Crystal record: Ta4Mo5 (P-3m1)

This crystal was built from Ta4W5 (P-3m1; itself a constructed crystal) by replacing W by Mo.

Method
We optimised the atoms and lattice with plane-wave r2SCAN in our DFT code, keeping the symmetry. For comparison we relaxed it with PBEsol (our DFT code).

Computing times, on virtual CPUs of a shared Intel Xeon server
Method | k-points | One run
r2SCAN (our DFT code) | 9×9×4 | 81 s on 1 CPU
PBEsol (our DFT code) | 9×9×4 | 41 s on 1 CPU
rSCAN (VASP) | 9×9×4 | not given
TM (VASP) | 9×9×4 | not given
HSE06 (our DFT code) | 9×9×4 | 1.8 min on 8 CPUs
HISS (our DFT code) | 9×9×4 | 2.1 min on 8 CPUs
PBEsol+DMFT (w2dynamics) | 8×8×4 | not given
One run is the wall time to compute the 9-atom cell from scratch, at fixed geometry with those k-points, plus any analysis of its bands, orbitals and charges, which differs between methods. DMFT's k-points and times are for primitive cells, which can have fewer atoms, and one run covers its bands and all the iterations of its loop.

The resistivity is only the part that phonons cause in a perfect, ordered crystal, by the Boltzmann equation with harmonic phonons and no thermal expansion. In tests, half of 74 compounds measured 1.1 to 2 times r2SCAN's value, or 1.2 to 2.1 times PBEsol's, in part from their defects. A quarter measured more, carbides often several times as much, and a few about a third less than was computed. Spin-orbit coupling is left out, and can matter with Ta: in tests with Ta, W, Re, Ir and Pt, leaving it out put the resistivity 4 to 36% low. The mean over directions is the inverse of the mean conductivity, and is near a polycrystal's value.

Properties
Formation energy (eV/atom): r2SCAN gives −0.198, PBEsol gives −0.189
Volume per atom (Å³): r2SCAN gives 16.53, PBEsol gives 16.22
Resistivity from phonons at 300 K (mean over directions), in μΩ cm: r2SCAN gives 5.3, PBEsol gives 4.7
Bulk modulus (GPa): PBEsol gives 250

It has no band gap in r2SCAN, and the states at the Fermi level are mainly Mo d and Ta d. It has none in HSE06 or HISS either. Dynamical mean-field theory (PBEsol+DMFT in w2dynamics; U = 3.2 eV and J = 0.53 eV on Mo d) describes the paramagnet at 600 K. Such results depend on U and J. The paramagnet is a Fermi liquid. It has a mass enhancement of 1.1 and no large unscreened d moment.

Stability
At 0 K, r2SCAN finds no imaginary vibration in a supercell of 162 atoms.

Structure
The crystal is trigonal (P-3m1). Its primitive cell in POSCAR format:
Ta4Mo5
1.0
4.5215 0 0
-2.2607 3.9157 0
0 0 8.4013
Ta Mo
4 5
Direct
0 0 0.3285
0 0 0.6715
0.3333 0.6667 0.111
0.6667 0.3333 0.889
0 0 0
0.3333 0.6667 0.4524
0.6667 0.3333 0.5476
0.3333 0.6667 0.7729
0.6667 0.3333 0.2271